Relaxed structures from a DFT study of O2 adsorbed on Ru(0001) precovered with 2.0 tmm per nm²

They can include metastable forms and reference structures, such as a clean host or a free molecule. Learned potentials proposed many of the starting structures, and made any amorphous part.

A slab (C8H12O2Ru64), relaxed in rev-vdW-DF2 with the first 32 atoms held:
86
Lattice="10.8425 0 0 -5.4212 9.3898 0 0 0 22.5" pbc="T T F"
Ru 0 1.565 6
Ru 2.711 1.565 6
Ru 5.421 1.565 6
Ru 8.132 1.565 6
Ru -1.355 3.912 6
Ru 1.355 3.912 6
Ru 4.066 3.912 6
Ru 6.777 3.912 6
Ru -2.711 6.26 6
Ru 0 6.26 6
Ru 2.711 6.26 6
Ru 5.421 6.26 6
Ru -4.066 8.607 6
Ru -1.355 8.607 6
Ru 1.355 8.607 6
Ru 4.066 8.607 6
Ru 1.355 0.783 8.138
Ru 4.066 0.783 8.138
Ru 6.777 0.783 8.138
Ru 9.487 0.783 8.138
Ru 0 3.13 8.138
Ru 2.711 3.13 8.138
Ru 5.421 3.13 8.138
Ru 8.132 3.13 8.138
Ru -1.355 5.477 8.138
Ru 1.355 5.477 8.138
Ru 4.066 5.477 8.138
Ru 6.777 5.477 8.138
Ru -2.711 7.825 8.138
Ru 0 7.825 8.138
Ru 2.711 7.825 8.138
Ru 5.421 7.825 8.138
Ru -0.002 1.56 10.256
Ru 2.713 1.557 10.26
Ru 5.424 1.563 10.255
Ru 8.145 1.565 10.269
Ru -1.357 3.907 10.265
Ru 1.356 3.909 10.274
Ru 4.072 3.908 10.255
Ru 6.789 3.914 10.284
Ru -2.711 6.253 10.264
Ru 0.007 6.26 10.268
Ru 2.714 6.269 10.263
Ru 5.432 6.26 10.269
Ru -4.066 8.602 10.254
Ru -1.351 8.6 10.276
Ru 1.367 8.599 10.261
Ru 4.069 8.606 10.255
Ru 1.35 0.781 12.295
Ru 4.068 0.788 12.349
Ru 6.769 0.771 12.294
Ru 2.717 3.126 12.346
Ru 8.107 3.127 12.324
Ru 4.059 5.477 12.295
Ru 6.765 5.454 12.322
Ru 9.493 0.805 12.373
Ru 5.443 3.138 12.36
Ru -0.016 3.193 12.352
Ru 1.342 5.43 12.367
Ru -2.67 7.774 12.355
Ru -0.041 7.837 12.372
Ru 2.69 7.811 12.368
Ru 5.445 7.819 12.366
Ru -1.332 5.488 12.535
O 0.081 4.634 13.768
O -1.372 7.141 13.764
C 9.462 0.661 14.536
C 4.051 0.902 14.504
C 4.071 2.351 14.51
C 2.825 3.09 14.503
C 5.337 3.063 14.527
C 2.806 7.856 14.535
C 5.324 7.888 14.53
C 4.054 8.597 14.516
H 3.13 0.438 14.879
H 4.95 0.406 14.89
H -0.479 1.133 14.944
H 8.545 1.111 14.937
H 6.187 2.494 14.925
H 1.948 2.553 14.888
H 2.876 4.119 14.881
H 5.296 4.082 14.933
H 2.873 6.833 14.926
H 5.284 6.87 14.936
H 1.941 8.395 14.937
H -4.671 8.457 14.93

A slab (C8H12O2Ru64), relaxed in rev-vdW-DF2 with the first 32 atoms held:
86
Lattice="10.8425 0 0 -5.4212 9.3898 0 0 0 22.5" pbc="T T F"
Ru 0 1.565 6
Ru 2.711 1.565 6
Ru 5.421 1.565 6
Ru 8.132 1.565 6
Ru -1.355 3.912 6
Ru 1.355 3.912 6
Ru 4.066 3.912 6
Ru 6.777 3.912 6
Ru -2.711 6.26 6
Ru 0 6.26 6
Ru 2.711 6.26 6
Ru 5.421 6.26 6
Ru -4.066 8.607 6
Ru -1.355 8.607 6
Ru 1.355 8.607 6
Ru 4.066 8.607 6
Ru 1.355 0.783 8.138
Ru 4.066 0.783 8.138
Ru 6.777 0.783 8.138
Ru 9.487 0.783 8.138
Ru 0 3.13 8.138
Ru 2.711 3.13 8.138
Ru 5.421 3.13 8.138
Ru 8.132 3.13 8.138
Ru -1.355 5.477 8.138
Ru 1.355 5.477 8.138
Ru 4.066 5.477 8.138
Ru 6.777 5.477 8.138
Ru -2.711 7.825 8.138
Ru 0 7.825 8.138
Ru 2.711 7.825 8.138
Ru 5.421 7.825 8.138
Ru 5.421 6.251 10.249
Ru 0.009 1.559 10.259
Ru 2.715 1.558 10.269
Ru 5.429 1.558 10.26
Ru 8.141 1.564 10.288
Ru -1.362 3.911 10.263
Ru 1.362 3.91 10.267
Ru 4.066 3.912 10.277
Ru 6.786 3.91 10.262
Ru 2.719 6.247 10.265
Ru -2.702 6.251 10.264
Ru 0.001 6.252 10.281
Ru -4.066 8.591 10.256
Ru -1.346 8.605 10.259
Ru 1.355 8.608 10.257
Ru 4.085 8.609 10.266
Ru 4.074 0.793 12.346
Ru 9.48 0.794 12.322
Ru 5.432 3.128 12.298
Ru 8.154 3.141 12.314
Ru -1.351 5.459 12.317
Ru 1.356 5.506 12.317
Ru -2.708 7.82 12.299
Ru 2.711 7.821 12.293
Ru 1.357 0.785 12.363
Ru 6.803 0.788 12.362
Ru 2.644 3.13 12.367
Ru 0.031 3.159 12.376
Ru 4.059 5.47 12.372
Ru 6.795 5.473 12.372
Ru -0.001 7.804 12.364
Ru 5.41 7.821 12.36
O 1.288 2.858 14.022
O 1.17 1.34 14.222
C 5.447 0.018 14.508
C 6.733 0.691 14.524
C 4.225 0.797 14.499
C 4.174 5.502 14.538
C 6.688 5.587 14.537
C 5.405 6.273 14.521
C 5.36 7.724 14.524
C -0.041 7.957 14.525
H 7.569 0.095 14.913
H 3.328 0.304 14.889
H 6.726 1.708 14.934
H 4.32 1.826 14.871
H 4.264 4.481 14.928
H 3.298 6.022 14.945
H -3.319 6.179 14.931
H -0.979 7.542 14.912
H 0.838 7.451 14.943
H -4.597 8.233 14.922
H 4.429 8.161 14.906
H 6.67 4.574 14.955

A slab (C8H12O2Ru64), relaxed in rev-vdW-DF2 with the first 32 atoms held:
86
Lattice="10.8425 0 0 -5.4212 9.3898 0 0 0 22.5" pbc="T T F"
Ru 0 1.565 6
Ru 2.711 1.565 6
Ru 5.421 1.565 6
Ru 8.132 1.565 6
Ru -1.355 3.912 6
Ru 1.355 3.912 6
Ru 4.066 3.912 6
Ru 6.777 3.912 6
Ru -2.711 6.26 6
Ru 0 6.26 6
Ru 2.711 6.26 6
Ru 5.421 6.26 6
Ru -4.066 8.607 6
Ru -1.355 8.607 6
Ru 1.355 8.607 6
Ru 4.066 8.607 6
Ru 1.355 0.783 8.138
Ru 4.066 0.783 8.138
Ru 6.777 0.783 8.138
Ru 9.487 0.783 8.138
Ru 0 3.13 8.138
Ru 2.711 3.13 8.138
Ru 5.421 3.13 8.138
Ru 8.132 3.13 8.138
Ru -1.355 5.477 8.138
Ru 1.355 5.477 8.138
Ru 4.066 5.477 8.138
Ru 6.777 5.477 8.138
Ru -2.711 7.825 8.138
Ru 0 7.825 8.138
Ru 2.711 7.825 8.138
Ru 5.421 7.825 8.138
Ru 8.139 1.561 10.239
Ru 4.064 3.913 10.25
Ru 0.005 1.559 10.27
Ru 2.713 1.568 10.265
Ru 5.428 1.557 10.27
Ru -1.357 3.91 10.28
Ru 1.364 3.907 10.269
Ru 6.787 3.911 10.27
Ru -2.701 6.258 10.261
Ru -0.007 6.264 10.264
Ru 2.72 6.256 10.27
Ru 5.42 6.257 10.265
Ru -4.058 8.603 10.278
Ru -1.349 8.6 10.261
Ru 1.357 8.61 10.28
Ru 4.074 8.607 10.27
Ru 1.355 0.776 12.312
Ru 4.059 0.781 12.305
Ru 0.02 3.134 12.313
Ru 1.348 5.481 12.297
Ru 6.774 5.485 12.305
Ru 2.718 7.806 12.313
Ru 5.427 7.828 12.312
Ru 6.803 0.824 12.355
Ru 9.523 0.762 12.383
Ru 2.69 3.126 12.369
Ru 5.4 3.142 12.357
Ru 8.11 3.086 12.355
Ru -1.363 5.448 12.364
Ru 4.059 5.497 12.368
Ru -2.724 7.833 12.367
Ru 0.022 7.844 12.364
O 7.663 1.835 14.015
O 8.943 1.091 14.223
C 2.714 3.24 14.537
C 5.225 3.245 14.515
C 3.968 3.972 14.519
C 3.976 5.423 14.537
C -1.358 5.584 14.523
C -1.347 7.036 14.51
C -2.6 7.769 14.528
C -0.086 7.758 14.523
H 5.178 2.223 14.909
H 1.851 3.797 14.921
H 6.087 3.796 14.91
H -2.271 5.122 14.92
H -0.452 5.114 14.927
H 3.063 5.894 14.922
H -3.459 7.219 14.931
H 0.768 7.196 14.922
H -2.54 8.79 14.926
H -0.13 8.778 14.925
H 2.77 2.228 14.953
H 4.882 5.881 14.951

A slab (C8H12O2Ru64), relaxed in rev-vdW-DF2 with the first 32 atoms held:
86
Lattice="10.8425 0 0 -5.4212 9.3898 0 0 0 22.5" pbc="T T F"
Ru 0 1.565 6
Ru 2.711 1.565 6
Ru 5.421 1.565 6
Ru 8.132 1.565 6
Ru -1.355 3.912 6
Ru 1.355 3.912 6
Ru 4.066 3.912 6
Ru 6.777 3.912 6
Ru -2.711 6.26 6
Ru 0 6.26 6
Ru 2.711 6.26 6
Ru 5.421 6.26 6
Ru -4.066 8.607 6
Ru -1.355 8.607 6
Ru 1.355 8.607 6
Ru 4.066 8.607 6
Ru 1.355 0.783 8.138
Ru 4.066 0.783 8.138
Ru 6.777 0.783 8.138
Ru 9.487 0.783 8.138
Ru 0 3.13 8.138
Ru 2.711 3.13 8.138
Ru 5.421 3.13 8.138
Ru 8.132 3.13 8.138
Ru -1.355 5.477 8.138
Ru 1.355 5.477 8.138
Ru 4.066 5.477 8.138
Ru 6.777 5.477 8.138
Ru -2.711 7.825 8.138
Ru 0 7.825 8.138
Ru 2.711 7.825 8.138
Ru 5.421 7.825 8.138
Ru 2.706 1.549 10.27
Ru 0.009 1.563 10.271
Ru 5.425 1.563 10.283
Ru 8.138 1.56 10.258
Ru -1.345 3.915 10.269
Ru 1.34 3.912 10.271
Ru 4.08 3.914 10.279
Ru 6.777 3.912 10.261
Ru 0.003 6.247 10.261
Ru -2.708 6.256 10.251
Ru 2.716 6.255 10.282
Ru 5.426 6.251 10.262
Ru -4.054 8.605 10.267
Ru -1.361 8.608 10.262
Ru 1.363 8.605 10.257
Ru 4.067 8.607 10.258
Ru 4.07 0.796 12.318
Ru 9.475 0.772 12.344
Ru 5.418 3.133 12.316
Ru 8.131 3.129 12.3
Ru 2.768 3.172 12.31
Ru 1.371 5.473 12.322
Ru 4.072 5.47 12.316
Ru -0.004 7.822 12.295
Ru 5.421 7.818 12.3
Ru 1.366 0.828 12.393
Ru 6.753 0.785 12.355
Ru 0.053 3.11 12.396
Ru -1.342 5.476 12.368
Ru 6.765 5.471 12.375
Ru -2.699 7.832 12.369
Ru 2.704 7.797 12.356
O 1.303 1.461 14.263
O 0.64 2.736 14.256
C 6.771 0.672 14.518
C 9.277 0.671 14.495
C -1.435 5.53 14.535
C 6.893 5.558 14.54
C -2.683 6.272 14.524
C -2.67 7.725 14.534
C 2.614 7.884 14.518
C 2.604 9.335 14.503
H 5.905 0.115 14.899
H 10.146 0.127 14.881
H 6.822 1.688 14.93
H 9.235 1.698 14.878
H -1.49 4.507 14.924
H 6.938 4.541 14.948
H -0.571 6.076 14.935
H 6.045 6.125 14.943
H 1.701 7.41 14.901
H 3.521 7.426 14.933
H -3.571 8.21 14.93
H -1.752 8.179 14.928
